Relaxed surfaces of Fe3Co4 (I4/mmm)

Miller indices refer to the conventional cell with roughly a = 2.8 Å, c = 19.9 Å. A slab's termination, or an adsorbate's site, needn't be the most stable one. Unless it was free, the lattice is the bulk crystal's, which may come from another functional.

A (118) slab (28 Co and 21 Fe atoms, net moment 113.3 μB), relaxed in r2SCAN:
49
Lattice="3.9834 0 0 1.9917 12.7532 0 0 0 24.7492" pbc="T T F"
Fe 3.983 8.991 7.223
Co 1.992 12.379 7.495
Co 1.992 2.994 7.603
Fe 3.983 6.465 7.683
Co 1.992 10.06 8.077
Co 1.992 0.716 8.261
Fe 3.983 4.068 8.392
Fe 1.992 7.727 8.543
Co 3.983 11.165 8.72
Co 3.983 1.778 8.98
Fe 1.992 5.314 9.068
Co 3.983 8.79 9.512
Co 1.992 12.182 9.783
Fe 1.992 2.902 9.901
Fe 3.983 6.432 10.116
Co 1.992 9.862 10.435
Co 1.992 0.552 10.645
Fe 3.983 4.051 10.791
Co 1.992 7.524 11.022
Co 3.983 10.953 11.238
Fe 3.983 1.658 11.47
Fe 1.992 5.196 11.685
Co 3.983 8.621 11.945
Co 1.992 12.063 12.186
Fe 1.992 2.8 12.375
Co 3.983 6.289 12.563
Co 1.992 9.731 12.805
Fe 1.992 0.403 13.064
Fe 3.983 3.941 13.28
Co 1.992 7.399 13.511
Co 3.983 10.828 13.727
Fe 3.983 1.548 13.958
Co 1.992 5.048 14.104
Co 3.983 8.49 14.314
Fe 1.992 11.92 14.634
Fe 1.992 2.697 14.848
Co 3.983 6.171 14.966
Co 1.992 9.562 15.237
Fe 1.992 0.285 15.681
Co 3.983 3.822 15.77
Co 1.992 7.188 16.029
Fe 3.983 10.625 16.206
Fe 3.983 1.531 16.357
Co 1.992 4.884 16.488
Co 3.983 8.293 16.672
Co 1.992 2.605 17.146
Fe 1.992 11.887 17.066
Co 3.983 5.974 17.255
Fe 1.992 9.361 17.526

A (215) slab (36 Co and 27 Fe atoms, net moment 145.2 μB), relaxed in r2SCAN with the first 23 atoms held:
63
Lattice="6.2983 0 0 -3.1492 10.4447 0 0 0 24.7632" pbc="T T F"
Co 3.149 6.941 10.487
Co -1.26 8.441 10.673
Co 0.63 9.98 10.847
Fe 5.669 1.07 11.022
Fe 1.26 2.659 11.181
Fe 3.149 4.247 11.339
Co -1.26 5.782 11.514
Co 0.63 7.321 11.688
Co 2.519 8.821 11.874
Co -1.89 10.36 12.048
Fe 3.149 1.45 12.223
Fe 5.039 3.038 12.382
Fe 0.63 4.627 12.54
Co 2.519 6.162 12.715
Co -1.89 7.701 12.889
Co 0 9.201 13.075
Co 5.039 0.295 13.249
Fe 0.63 1.829 13.424
Fe 2.519 3.418 13.583
Fe 4.409 5.007 13.741
Co 0 6.542 13.916
Co 1.89 8.08 14.09
Co -2.519 9.58 14.276
Co -0.141 7.204 7.244
Co 1.765 8.673 7.439
Fe -2.631 10.199 7.44
Fe 2.402 1.426 7.584
Fe 4.373 3.042 7.813
Co -0.064 4.67 8.006
Co 1.881 6.189 8.195
Co 3.819 7.654 8.264
Co -0.635 9.245 8.405
Fe 4.403 0.32 8.568
Fe 0.037 1.888 8.691
Fe 1.902 3.514 8.879
Co 3.794 5.032 9.072
Co -0.643 6.532 9.33
Co 1.218 8.058 9.534
Co 3.135 9.581 9.624
Fe 1.88 0.685 9.809
Fe 3.781 2.273 9.955
Fe -0.621 3.846 10.134
Co 1.267 5.376 10.335
Co 2.512 0.7 14.428
Fe 4.4 2.231 14.629
Fe -0.002 3.804 14.809
Fe 1.899 5.392 14.954
Co 3.793 6.94 15.139
Co -0.588 8.463 15.229
Co 1.273 9.99 15.433
Co -0.015 1.044 15.691
Fe 1.877 2.562 15.884
Fe 3.742 4.188 16.072
Fe -0.624 5.756 16.195
Co 1.265 7.276 16.358
Co 3.109 8.867 16.499
Co -1.252 10.332 16.568
Co 3.843 1.406 16.757
Fe -0.594 3.034 16.95
Fe 1.377 4.651 17.179
Fe 3.261 6.322 17.323
Co -1.135 7.849 17.324
Co 0.771 9.318 17.52
